Relaxed structures from a DFT study of one N2 molecule in hydrogenated amorphous carbon (a-C:H) with 36% H (modelled as C96H54)

They can include metastable forms, forms that only their symmetry keeps from distorting, and reference structures, such as a clean host or a free molecule. Many lattices were held, and may come from another functional. Learned potentials proposed many of the starting structures, and made any amorphous part.

A cell of the film with one added N2 (96 C, 54 H and 2 N atoms), relaxed in r2SCAN+rVV10:
152
Lattice="10.2548 -0.0977 -0.2893 -0.0942 10.4037 0.2877 -0.2813 0.2827 10.4784" pbc="T T T"
C 7.517 5.344 -0.028
C 7.939 1.734 0.388
C 5.548 1.965 0.392
C 8.154 3.053 0.375
H 2.391 8.945 0.443
C 4.845 5.101 0.5
H 1.811 6.596 0.516
C 6.395 10.149 0.555
H 4.332 9.359 0.663
H 10.134 0.441 0.804
C 3.102 1.203 0.812
H 0.852 4.406 0.909
C 4.548 0.995 1.103
H 4.506 5.951 1.091
C 5.034 9.958 1.248
H 7.382 7.696 1.34
H 8.124 9.329 1.331
C 7.736 5.127 1.449
C 0.517 3.636 1.599
C 4.858 4.01 1.581
C 8.251 0.938 1.655
C 2.501 2.024 1.675
C 8.187 3.714 1.718
H 4.978 7.29 1.697
C 7.414 10.061 1.673
C 9.742 0.511 1.831
C 1.144 2.477 1.839
C 5.729 2.768 1.766
H 9.508 8.798 1.823
H 1.339 8.712 2.026
C 9.638 3.747 2.294
C 3.757 3.925 2.343
H 2.987 4.695 2.385
C 7.084 7.402 2.351
C 4.751 1.74 2.455
C 7.418 5.93 2.477
C 5.549 7.685 2.543
C 7.06 2.959 2.591
C 5.345 9.225 2.6
C 9.837 9.439 2.646
H 9.769 4.733 2.748
H 3.018 7.616 2.675
C 0.377 1.646 2.833
C 3.457 2.522 2.795
H 1.654 10.145 2.916
C 7.678 1.602 2.991
C 1.08 9.21 2.964
C 6.76 9.664 2.962
C 9.97 2.652 3.327
C 7.569 8.45 3.443
H 3.427 9.899 3.411
H 1.05 1.116 3.508
C 6.699 0.507 3.635
C 5.119 0.828 3.62
C 2.828 7.749 3.742
C 4.468 9.817 3.705
C 7.15 5.302 3.831
C 5.16 6.933 3.79
C 9.016 8.837 3.825
H 1.284 4.172 3.878
C 8.755 2.08 3.996
C 6.916 3.737 3.961
H 9.526 7.871 3.952
C 1.721 8.439 4.065
C 3.102 2.255 4.256
C 5.821 5.864 4.252
H 7.156 8.033 4.359
H 9.124 1.223 4.54
C 0.835 3.433 4.547
C 4.051 7.489 4.615
C 8.362 5.497 4.731
C 5.644 3.655 4.782
H 8.834 6.468 4.84
C 4.279 1.469 4.884
C 8.082 3.142 4.872
C 2.014 2.569 5.008
C 4.623 8.964 4.976
C 8.959 4.354 5.087
C 5.136 4.883 5.06
C 9.184 9.497 5.252
C 6.816 10.236 5.26
C 5.32 2.405 5.471
C 1.323 8.575 5.502
C 5.996 9.202 5.55
C 0.155 4.257 5.694
H 0.937 7.561 5.722
C 3.626 0.453 5.797
H 0.665 5.224 5.795
C 3.68 6.646 5.832
C 4.093 5.361 5.924
C 0.157 9.396 6.067
C 8.045 10.204 6.14
C 3.858 9.422 6.193
H 9.592 1.424 6.285
C 6.262 1.984 6.32
C 7.672 2.487 6.295
C 1.93 2.031 6.438
C 8.561 1.19 6.537
C 2.516 8.721 6.52
C 2.554 0.688 6.55
H 0.281 3.745 6.65
H 3.727 4.721 6.728
H 0.895 1.997 6.761
H 6.095 1.101 6.919
C 6.164 8.669 6.934
C 2.859 7.279 6.957
H 6.186 7.568 6.982
H 2.423 2.749 7.117
H 1.934 6.706 7.105
H 8.758 7.583 7.147
C 7.518 9.317 7.37
C 8.002 3.401 7.464
C 4.812 9.267 7.485
C 0.503 9.562 7.477
H 8.567 1.037 7.619
H 9.056 3.639 7.563
C 1.986 9.775 7.553
H 5.047 10.286 7.801
C 8.611 8.38 7.895
H 4.567 6.681 8.101
H 7.287 10.023 8.176
C 3.651 7.232 8.299
H 6.145 3.599 8.424
C 7.214 3.813 8.463
C -0.284 9.106 8.469
C 4.011 8.665 8.634
H 8.247 7.894 8.808
C 2.698 9.493 8.894
H 6.354 1.528 9.123
N 0.796 3.208 9.091
H 3.642 4.562 9.139
H 5.622 5.538 9.103
N 0.441 2.177 9.315
H 3.015 10.458 9.305
H 8.859 4.576 9.524
C 2.933 6.589 9.457
H 4.61 8.672 9.551
C 7.798 4.349 9.749
C 0.28 9.115 9.862
C 3.359 5.228 9.968
C 1.8 8.796 9.957
H 4.812 2.906 10.122
C 5.761 5.889 10.128
H 7.794 6.494 10.078
H 5.635 6.977 10.075
C 2.046 7.324 10.137
C 6.408 1.44 10.21
H 6.309 9.659 10.278
H 0.095 10.101 10.312
H 2.324 1.073 10.42
H 2.527 4.759 10.497
H -0.257 8.39 10.489

A cell of the film with one added N2 (96 C, 54 H and 2 N atoms), relaxed in r2SCAN+rVV10:
152
Lattice="10.2548 -0.0977 -0.2893 -0.0942 10.4037 0.2877 -0.2813 0.2827 10.4784" pbc="T T T"
C 7.506 5.33 -0.035
C 7.931 1.716 0.382
C 5.539 1.957 0.386
C 8.123 3.034 0.376
H 2.401 9.043 0.449
C 4.839 5.102 0.514
C 6.385 10.139 0.55
H 1.863 6.677 0.574
H 4.325 9.344 0.664
H 10.123 0.416 0.796
C 3.094 1.212 0.786
H 0.839 4.386 0.874
C 4.536 0.988 1.091
H 4.524 5.949 1.121
C 5.024 9.949 1.244
H 7.375 7.688 1.337
H 8.115 9.315 1.323
C 7.729 5.118 1.443
C 8.246 0.923 1.647
C 0.499 3.615 1.558
C 4.844 3.999 1.581
C 2.491 2.017 1.661
C 8.171 3.703 1.711
H 4.968 7.287 1.7
C 7.406 10.048 1.666
C 9.736 0.492 1.823
C 1.131 2.46 1.805
C 5.716 2.758 1.762
H 9.501 8.778 1.825
H 1.331 8.677 2.033
C 9.631 3.73 2.268
C 3.742 3.912 2.343
C 7.078 7.394 2.348
C 4.738 1.729 2.448
H 2.974 4.683 2.387
C 7.412 5.921 2.471
C 5.543 7.679 2.543
C 7.05 2.95 2.587
C 5.339 9.218 2.599
C 9.832 9.421 2.646
H 9.771 4.717 2.717
H 3.022 7.606 2.687
C 0.374 1.631 2.81
C 3.441 2.508 2.79
H 1.652 10.121 2.904
C 7.671 1.593 2.98
C 1.075 9.188 2.966
C 6.755 9.655 2.958
C 9.967 2.636 3.304
C 7.563 8.441 3.441
H 3.422 9.891 3.414
H 1.056 1.108 3.481
C 6.696 0.502 3.626
C 5.114 0.823 3.615
C 4.464 9.811 3.705
H 1.287 4.143 3.848
C 7.148 5.293 3.825
C 5.16 6.928 3.793
C 2.831 7.739 3.753
C 9.011 8.821 3.825
H 9.519 7.853 3.949
C 8.753 2.069 3.978
C 6.914 3.728 3.958
C 1.72 8.425 4.073
C 3.096 2.249 4.257
C 5.822 5.858 4.251
H 7.147 8.025 4.357
H 9.122 1.207 4.513
C 0.83 3.414 4.524
C 4.057 7.487 4.624
C 8.361 5.488 4.722
C 5.648 3.651 4.788
H 8.832 6.459 4.838
C 4.279 1.469 4.883
C 8.088 3.131 4.863
C 2.007 2.563 5.01
C 4.625 8.964 4.977
C 8.962 4.345 5.072
C 5.144 4.88 5.069
C 9.181 9.477 5.253
C 6.819 10.238 5.251
C 5.328 2.4 5.473
C 1.324 8.562 5.51
C 5.998 9.206 5.55
C 0.161 4.25 5.659
H 0.673 5.215 5.734
H 0.947 7.546 5.736
C 3.62 0.454 5.79
C 3.701 6.652 5.85
C 4.114 5.367 5.945
C 0.155 9.379 6.072
C 8.05 10.203 6.13
H 9.61 1.419 6.216
C 3.857 9.427 6.19
C 6.277 1.973 6.314
C 7.693 2.466 6.291
C 2.549 0.691 6.544
C 8.591 1.177 6.506
C 1.943 2.045 6.457
C 2.52 8.723 6.524
H 0.295 3.751 6.62
H 0.922 2.039 6.833
H 3.757 4.733 6.758
H 6.108 1.094 6.916
C 6.163 8.691 6.942
C 2.881 7.29 6.972
H 6.194 7.591 7.006
H 2.487 2.751 7.111
H 1.965 6.709 7.106
H 8.711 7.63 7.212
C 7.504 9.361 7.378
C 8.042 3.331 7.494
C 4.812 9.291 7.48
C 0.503 9.563 7.478
H 8.643 1.026 7.588
C 1.987 9.782 7.55
H 9.113 3.413 7.68
H 5.042 10.315 7.783
C 8.59 8.444 7.941
N -0.061 6.025 7.98
H 4.582 6.714 8.13
H 7.253 10.095 8.151
H 6.152 3.722 8.312
C 3.665 7.265 8.318
C 7.232 3.824 8.438
C -0.286 9.144 8.485
C 4.02 8.701 8.636
N 0.292 5.428 8.851
H 8.225 7.988 8.87
C 2.71 9.53 8.891
H 6.344 1.523 9.118
H 5.598 5.534 9.109
H 3.606 4.609 9.153
H 3.03 10.505 9.276
C 2.956 6.649 9.496
H 4.624 8.717 9.548
H 8.841 4.527 9.578
C 7.773 4.327 9.754
C 0.297 9.173 9.872
C 3.344 5.271 9.992
C 1.821 8.861 9.975
H 4.806 2.9 10.116
C 5.75 5.883 10.133
H 7.788 6.474 10.059
H 5.627 6.972 10.082
C 6.397 1.43 10.205
C 2.093 7.4 10.189
H 6.298 9.65 10.272
H 0.117 10.17 10.305
H 2.313 1.131 10.371
H 2.5 4.816 10.516
H -0.241 8.467 10.52

A cell of the film with one added N2 (96 C, 54 H and 2 N atoms), relaxed in r2SCAN+rVV10:
152
Lattice="10.2548 -0.0977 -0.2893 -0.0942 10.4037 0.2877 -0.2813 0.2827 10.4784" pbc="T T T"
C 7.551 5.388 -0.031
H 2.835 4.528 0.063
C 7.981 1.784 0.392
C 5.611 2.038 0.425
C 8.193 3.101 0.377
H 2.383 8.965 0.418
C 4.879 5.152 0.518
H 1.807 6.621 0.514
C 6.423 10.21 0.542
H 4.352 9.433 0.639
H 10.155 0.488 0.79
C 3.139 1.282 0.79
H 0.887 4.453 0.89
C 4.582 1.065 1.093
H 4.557 6.006 1.11
C 5.059 10.021 1.231
H 7.404 7.732 1.323
H 8.144 9.376 1.317
C 7.766 5.17 1.447
C 0.544 3.679 1.57
C 4.898 4.062 1.602
C 8.281 0.983 1.656
C 2.535 2.083 1.668
C 8.219 3.76 1.718
H 4.997 7.339 1.681
C 7.437 10.111 1.663
C 9.77 0.555 1.82
C 1.173 2.522 1.815
C 5.773 2.818 1.796
H 9.532 8.847 1.798
H 1.364 8.762 2.001
C 9.672 3.794 2.278
C 7.105 7.444 2.336
C 3.79 3.975 2.353
H 3.018 4.742 2.386
C 4.779 1.79 2.461
C 7.447 5.973 2.474
C 5.57 7.729 2.527
C 7.1 3.004 2.606
H 3.048 7.664 2.646
C 5.366 9.272 2.583
C 9.86 9.48 2.626
H 9.811 4.78 2.729
C 0.409 1.691 2.813
C 3.487 2.573 2.798
C 1.102 9.25 2.945
C 6.781 9.708 2.948
H 1.678 10.184 2.908
C 7.712 1.641 2.997
C 10.005 2.698 3.311
C 7.588 8.49 3.421
H 3.445 9.944 3.386
H 1.085 1.162 3.485
C 6.722 0.542 3.63
C 5.139 0.864 3.615
C 2.85 7.783 3.713
C 4.484 9.857 3.688
C 7.186 5.347 3.832
C 5.183 6.97 3.774
C 9.034 8.869 3.797
H 1.321 4.224 3.863
H 9.542 7.899 3.911
C 8.798 2.122 3.996
C 6.959 3.779 3.969
C 1.739 8.465 4.038
C 5.849 5.904 4.243
C 3.129 2.297 4.256
H 7.179 8.072 4.339
H 9.177 1.268 4.542
C 0.869 3.482 4.525
C 4.067 7.524 4.593
C 8.4 5.541 4.732
C 5.681 3.692 4.777
H 8.874 6.511 4.84
C 4.3 1.5 4.883
C 8.129 3.181 4.878
C 2.026 2.598 4.986
C 5.159 4.918 5.043
C 4.631 8.998 4.956
C 8.999 4.398 5.09
C 9.194 9.507 5.229
C 6.827 10.258 5.249
C 5.366 2.432 5.454
C 1.334 8.581 5.474
C 5.999 9.227 5.531
C 0.196 4.297 5.687
H 0.959 7.561 5.683
C 3.625 0.477 5.783
H 0.71 5.259 5.794
C 3.693 6.678 5.807
C 4.101 5.393 5.891
C 0.162 9.389 6.045
C 8.053 10.206 6.125
C 3.863 9.445 6.178
H 9.603 1.396 6.318
C 6.312 2.017 6.301
C 7.726 2.504 6.294
C 1.818 1.977 6.36
C 2.527 0.692 6.514
C 8.567 1.179 6.532
H 0.753 1.81 6.486
C 2.522 8.733 6.498
H 0.318 3.772 6.636
H 3.72 4.757 6.683
H 6.137 1.148 6.921
C 2.87 7.296 6.939
H 6.176 7.574 6.941
C 6.163 8.676 6.909
H 2.061 2.711 7.142
H 1.947 6.719 7.082
H 8.759 7.577 7.122
C 7.519 9.312 7.349
C 8.098 3.369 7.497
C 4.815 9.283 7.465
C 0.502 9.55 7.452
C 1.98 9.776 7.528
H 8.547 1.025 7.615
H 9.173 3.457 7.668
H 5.069 10.297 7.779
C 8.611 8.373 7.872
N 4.07 2.909 8.015
H 4.569 6.693 8.098
H 7.288 10.015 8.157
H 6.226 3.793 8.331
C 3.655 7.25 8.291
N 4.087 1.873 8.424
C 7.305 3.882 8.444
C -0.289 9.106 8.445
C 4.009 8.687 8.619
H 8.248 7.885 8.784
C 2.683 9.498 8.872
H 6.396 1.617 9.133
H 5.639 5.553 9.11
H 3.659 4.617 9.182
H 2.977 10.454 9.298
C 2.938 6.621 9.462
H 4.608 8.705 9.537
H 8.921 4.632 9.556
C 7.857 4.4 9.75
C 0.273 9.155 9.839
C 1.785 8.811 9.935
C 3.379 5.28 10.002
C 5.79 5.922 10.127
H 7.82 6.546 10.083
H 5.662 7.008 10.052
C 2.032 7.346 10.128
C 6.449 1.506 10.218
H 4.919 3.029 10.192
H 0.113 10.165 10.25
H 6.334 9.727 10.258
H 2.352 1.176 10.389
H -0.279 8.47 10.498

A cell of the film with one added N2 (96 C, 54 H and 2 N atoms), relaxed in r2SCAN+rVV10:
152
Lattice="10.2548 -0.0977 -0.2893 -0.0942 10.4037 0.2877 -0.2813 0.2827 10.4784" pbc="T T T"
H 2.721 4.544 0.075
C 7.917 1.672 0.397
C 5.521 1.926 0.386
C 8.129 2.986 0.392
C 4.801 5.073 0.498
H 1.717 6.656 0.506
H 2.41 8.987 0.463
C 6.364 10.103 0.565
H 4.302 9.316 0.677
H 10.097 0.381 0.812
C 3.074 1.185 0.787
H 0.812 4.353 0.859
C 4.515 0.962 1.094
H 4.538 5.942 1.098
H 7.333 7.669 1.334
H 8.095 9.28 1.338
C 5.002 9.923 1.256
C 7.69 5.077 1.418
C 0.475 3.585 1.549
C 4.809 3.974 1.569
C 8.223 0.887 1.659
C 2.468 1.989 1.661
C 8.151 3.671 1.715
H 4.923 7.268 1.716
C 7.384 10.012 1.68
C 9.712 0.464 1.839
C 1.108 2.432 1.803
C 5.691 2.736 1.757
H 9.476 8.752 1.845
H 1.304 8.649 2.051
C 9.612 3.711 2.265
C 3.711 3.887 2.335
C 7.04 7.364 2.343
C 4.714 1.708 2.448
H 2.939 4.654 2.377
C 7.363 5.886 2.441
C 7.024 2.922 2.586
C 5.509 7.658 2.553
C 5.312 9.195 2.612
H 9.759 4.701 2.702
H 2.993 7.588 2.704
C 9.807 9.396 2.665
C 0.353 1.611 2.815
C 3.416 2.485 2.79
H 1.625 10.099 2.91
C 7.646 1.567 2.978
C 1.05 9.165 2.981
C 6.73 9.625 2.969
C 9.948 2.621 3.304
H 3.398 9.873 3.427
H 1.037 1.092 3.489
C 7.536 8.406 3.453
C 6.674 0.481 3.626
C 5.091 0.805 3.617
C 4.44 9.794 3.716
H 1.268 4.131 3.847
C 7.116 5.26 3.8
C 5.133 6.91 3.805
C 2.808 7.728 3.771
C 8.985 8.791 3.842
C 8.731 2.048 3.971
C 6.884 3.7 3.956
H 9.502 7.829 3.964
C 1.697 8.412 4.092
C 5.794 5.832 4.25
C 3.075 2.236 4.258
H 7.116 7.99 4.368
H 9.102 1.18 4.495
C 0.814 3.405 4.528
C 8.365 5.45 4.638
C 4.035 7.474 4.639
H 8.854 6.413 4.716
C 5.623 3.628 4.791
C 4.256 1.454 4.884
C 8.066 3.104 4.862
C 1.991 2.557 5.014
C 8.944 4.317 5.043
C 4.603 8.954 4.996
C 5.106 4.857 5.06
C 9.152 9.446 5.27
C 6.801 10.231 5.251
C 5.311 2.376 5.476
C 1.298 8.556 5.528
C 5.969 9.215 5.572
C 0.137 4.249 5.657
H 0.633 5.226 5.725
C 3.589 0.446 5.786
H 0.92 7.541 5.753
C 4.066 5.343 5.931
C 3.666 6.633 5.857
H 9.608 1.404 6.15
C 0.131 9.374 6.09
C 8.032 10.194 6.126
C 3.825 9.422 6.201
C 6.266 1.933 6.304
C 7.686 2.417 6.285
C 8.603 1.151 6.476
C 1.931 2.048 6.465
C 2.492 8.716 6.536
C 2.529 0.691 6.551
H 0.27 3.77 6.628
H 3.707 4.702 6.739
H 6.086 1.057 6.904
H 0.914 2.055 6.85
C 2.845 7.277 6.982
C 6.117 8.758 6.98
H 2.489 2.753 7.109
N 6.795 5.952 7.136
H 1.923 6.701 7.132
H 6.096 7.677 7.069
N 7.898 5.948 7.291
H 8.777 7.761 7.278
C 7.47 9.416 7.405
C 8.04 3.226 7.512
C 4.765 9.325 7.507
C 0.486 9.597 7.489
H 8.702 1.005 7.553
H 9.107 3.417 7.644
C 1.968 9.785 7.56
H 4.943 10.355 7.824
C 8.583 8.554 8.003
H 7.217 10.185 8.144
H 4.54 6.694 8.151
C 9.949 9.167 8.235
C 3.627 7.255 8.328
H 6.159 3.483 8.394
C 7.236 3.629 8.492
C 3.985 8.694 8.652
H 8.236 8.082 8.931
C 2.683 9.526 8.905
H 6.332 1.469 9.131
H 5.541 5.34 9.093
H 3.51 4.581 9.17
H 3.008 10.498 9.293
H 8.837 4.482 9.534
C 2.882 6.634 9.488
H 4.592 8.702 9.563
C 7.779 4.244 9.752
H 5.589 6.855 9.939
C 0.298 9.304 9.9
C 3.275 5.262 10.002
H 7.741 6.403 10.018
C 1.784 8.864 9.976
H 4.79 2.863 10.108
C 5.709 5.775 10.08
C 1.979 7.38 10.142
C 6.381 1.39 10.218
H 6.274 9.614 10.287
H 0.226 10.331 10.29
H 2.295 1.105 10.372
C 7.19 5.539 10.41
H -0.289 8.678 10.586

A cell of the film with one added N2 (96 C, 54 H and 2 N atoms), relaxed in r2SCAN+rVV10:
152
Lattice="10.7473 0.3536 -0.4012 0.3643 10.5451 0.0131 -0.4098 0.0125 10.3852" pbc="T T T"
C 9.972 5.805 -0.058
H 1.182 2.839 0.001
C 3.368 7.908 0.173
C 0.417 7.991 0.201
C 9.771 10.341 0.173
H 3.516 2.203 0.312
H 5.825 2.444 0.322
C 6.387 5.494 0.264
C 7.704 5.811 0.255
C 8.069 8.328 0.376
H 1.206 4.961 0.468
H 10.528 1.61 0.569
H 3.818 3.911 0.63
H 2.603 6.022 0.763
C 10.291 8.076 0.758
C 6.655 8.75 0.781
C 5.448 6.584 0.891
C 9.707 1.036 1.02
H 8.825 1.692 0.982
C 8.263 6.939 1.044
C 9.253 9.12 0.994
C 9.778 6.725 1.132
H 3.236 8.249 1.207
H 6.681 9.727 1.28
H 4.635 6.089 1.432
C 6.189 7.624 1.782
H 4.199 1.357 2.195
C 7.511 7.115 2.304
C 8.882 9.341 2.435
C 9.998 0.807 2.523
C 10.306 6.293 2.48
H 1.631 1.868 2.578
H 3.536 3.718 2.723
H 0.366 5.211 2.818
H 4.874 9.088 2.784
H 7.416 6.198 2.897
H 9.818 1.777 3.002
C 5.527 8.24 3.028
H 5.834 2.842 3.144
C 9.337 10.391 3.14
C 1.762 0.967 3.188
H 10.589 3.865 3.226
C 8.033 8.249 3.168
C 0.71 0.137 3.325
C 4.374 1.255 3.274
H 5.098 0.442 3.4
H 4.442 5.824 3.376
H 8.042 3.798 3.478
H 7.778 2.015 3.564
H 4.914 7.532 3.593
C 3.95 3.687 3.739
C 9.999 6.715 3.739
C 4.996 2.559 3.795
C 6.733 8.673 3.844
H 1.209 9.784 3.948
C 3.048 0.918 4.01
C 4.655 4.974 4.013
H 1.863 3.357 4.123
C 10.079 3.934 4.176
C 9.056 7.772 4.164
C 8.734 3.919 4.303
C 7.685 1.38 4.429
C 8.648 10.732 4.419
H 3.483 10.453 4.452
C 2.781 3.342 4.721
C 10.693 6.159 4.91
C 5.568 5.037 4.982
C 6.819 9.211 5.053
C 2.936 1.902 5.234
H 6.149 5.944 5.161
C 5.455 2.472 5.26
H 2.259 5.298 5.278
C 9.199 8.511 5.292
H 0.81 1.494 5.373
C 10.651 4.639 5.386
C 6.752 1.659 5.532
C 8.207 9.657 5.492
C 8.351 4.203 5.676
H 5.958 9.405 5.69
H 6.372 0.686 5.782
C 2.48 4.375 5.824
H 0.441 8.846 5.786
C 5.74 3.875 5.906
N 3.215 8.201 5.912
C 1.684 1.519 6.031
C 10.56 8.488 5.959
C 4.271 1.835 6.07
C 0.306 6.71 6.235
H 4.462 0.767 6.256
C 9.471 4.572 6.347
H 10.099 10.801 6.319
H 1.802 0.511 6.46
C 7.171 3.786 6.522
C 1.21 3.965 6.579
H 3.667 5.85 6.744
C 7.378 2.264 6.89
N 3.317 8.755 6.874
C 3.458 4.807 6.966
C 8.214 10.09 7.037
C 1.502 2.511 7.134
H 5.27 6.648 7.138
C 4.762 4.031 7.161
C 8.869 1.831 7.329
H 7.392 5.743 7.254
C 9.544 10.863 7.264
C 4.24 2.579 7.441
C 0.777 6.288 7.484
H 8.301 9.112 7.523
C 9.834 2.719 7.663
C 7.16 4.756 7.68
C 9.624 4.248 7.82
C 1.167 4.916 7.8
C 7.072 10.753 7.821
C 6.475 1.539 7.926
C 0 8.425 7.867
C 2.81 2.458 7.986
C 5.701 4.808 8.212
C 5.349 6.305 8.176
C 10.381 9.89 8.164
C 0.537 2.108 8.301
C 2.607 4.828 8.317
H 2.772 1.436 8.4
C 0.569 7.229 8.431
H 6.443 10.074 8.379
H 0.74 1.062 8.562
C 5.145 2.005 8.576
C 8.308 4.428 8.643
H 6.215 6.842 8.572
H 4.7 1.059 8.916
C 0.216 4.399 8.901
H 8.122 3.417 9.031
C 4.172 6.645 9.008
C 2.522 3.436 9.083
C 3.004 6.007 9.134
H 5.784 8.684 9.054
C 0.995 3.145 9.353
C 5.735 4.293 9.674
H 7.806 8.291 9.674
C 10.576 9.82 9.693
H 6.709 3.838 9.781
C 8.409 5.312 9.847
C 4.948 2.981 9.859
C 0.717 6.883 9.858
H 2.643 8.728 9.884
H 8.567 10.646 9.863
C 5.261 8.75 10.009
H 4.647 9.657 9.972
C 0.121 5.393 10.094
C 3.464 3.151 10.237
C 2.19 6.663 10.243
C 4.377 7.534 10.187
H 0.712 10.078 10.354

A cell of the film with one added N2 (96 C, 54 H and 2 N atoms), relaxed in r2SCAN+rVV10:
152
Lattice="10.7473 0.3536 -0.4012 0.3643 10.5451 0.0131 -0.4098 0.0125 10.3852" pbc="T T T"
C 9.973 5.808 -0.064
H 1.184 2.847 0.005
C 3.369 7.925 0.137
C 6.386 5.505 0.25
C 7.703 5.82 0.241
C 0.419 7.992 0.198
C 9.779 10.346 0.171
H 3.519 2.217 0.317
H 5.828 2.459 0.323
C 8.073 8.338 0.366
H 1.21 4.967 0.466
H 10.558 1.601 0.573
H 3.821 3.926 0.626
H 2.615 6.043 0.752
C 10.294 8.079 0.757
C 6.656 8.759 0.768
C 5.446 6.595 0.872
C 9.72 1.045 1.014
H 8.851 1.715 0.95
C 8.263 6.947 1.031
C 9.257 9.126 0.989
C 9.776 6.727 1.127
H 3.234 8.29 1.161
H 6.679 9.738 1.267
H 4.63 6.103 1.411
C 6.189 7.632 1.767
H 4.203 1.309 2.21
C 7.51 7.121 2.289
C 8.881 9.346 2.428
C 9.977 0.83 2.524
H 1.715 1.781 2.457
C 10.287 6.279 2.476
H 3.531 3.686 2.717
H 0.333 5.183 2.814
H 4.846 9.053 2.805
H 7.414 6.202 2.879
H 9.766 1.8 2.994
C 5.533 8.227 3.024
H 5.829 2.808 3.143
C 9.325 10.4 3.134
C 1.771 0.953 3.173
H 10.595 3.843 3.228
C 8.034 8.252 3.157
C 4.372 1.221 3.291
H 4.484 5.778 3.323
N 2.285 7.394 3.336
C 0.677 0.194 3.376
H 5.095 0.41 3.432
H 8.043 3.79 3.474
H 7.764 2.016 3.567
H 4.966 7.485 3.59
C 3.948 3.661 3.732
C 9.985 6.702 3.737
C 4.992 2.532 3.797
C 6.735 8.675 3.833
C 3.041 0.899 4.023
C 4.666 4.945 3.989
H 1.861 3.332 4.118
H 1.13 9.935 4.122
C 10.08 3.919 4.176
C 9.053 7.773 4.156
C 8.734 3.908 4.299
C 7.677 1.379 4.431
N 2.447 7.744 4.381
C 8.641 10.732 4.417
H 3.462 10.437 4.478
C 2.778 3.324 4.719
C 10.675 6.147 4.91
C 5.574 5.017 4.963
C 6.815 9.209 5.044
H 6.169 5.918 5.125
C 2.933 1.888 5.242
C 5.451 2.46 5.263
H 2.246 5.278 5.268
C 9.192 8.511 5.285
H 0.811 1.47 5.391
C 10.648 4.626 5.386
C 6.748 1.653 5.537
C 8.201 9.656 5.488
C 8.349 4.193 5.672
H 5.949 9.392 5.679
H 6.372 0.678 5.787
C 2.475 4.361 5.818
H 0.438 8.836 5.795
C 5.737 3.867 5.901
C 1.688 1.504 6.044
C 10.547 8.481 5.958
C 4.269 1.827 6.076
C 0.288 6.702 6.233
H 4.461 0.76 6.267
C 9.469 4.56 6.344
H 10.096 10.798 6.316
H 1.817 0.497 6.478
C 7.169 3.781 6.517
C 1.207 3.956 6.577
H 3.657 5.851 6.726
C 7.377 2.261 6.891
C 3.454 4.807 6.954
C 8.209 10.089 7.034
C 1.502 2.503 7.14
H 5.271 6.648 7.116
C 4.759 4.031 7.154
H 7.393 5.74 7.242
C 8.869 1.827 7.33
C 9.54 10.86 7.262
C 4.239 2.579 7.443
C 0.77 6.284 7.478
H 8.295 9.11 7.518
C 9.833 2.715 7.667
C 7.159 4.755 7.671
C 9.623 4.245 7.819
C 1.165 4.914 7.795
C 7.07 10.754 7.823
C 6.476 1.54 7.929
C -0.012 8.418 7.864
C 2.81 2.46 7.99
C 5.699 4.812 8.201
C 5.349 6.31 8.156
C 10.376 9.885 8.161
C 0.537 2.105 8.308
C 2.606 4.832 8.308
H 2.775 1.44 8.412
C 0.561 7.224 8.425
H 6.443 10.076 8.383
H 6.216 6.847 8.55
H 0.74 1.06 8.574
C 5.147 2.01 8.579
C 8.307 4.429 8.637
H 4.701 1.065 8.923
C 0.216 4.399 8.899
H 8.118 3.42 9.029
C 4.172 6.654 8.985
H 5.799 8.682 9.04
C 2.523 3.442 9.082
C 3.005 6.016 9.117
C 0.996 3.148 9.355
C 5.733 4.303 9.664
H 7.812 8.304 9.665
C 10.579 9.82 9.689
H 6.707 3.849 9.772
C 8.409 5.317 9.838
H 2.649 8.731 9.828
C 4.949 2.991 9.858
C 0.717 6.885 9.852
H 4.659 9.665 9.945
H 8.575 10.654 9.862
C 5.269 8.756 9.99
C 0.123 5.395 10.091
C 3.465 3.162 10.237
C 2.194 6.675 10.226
C 4.38 7.545 10.163
H 0.718 10.077 10.343
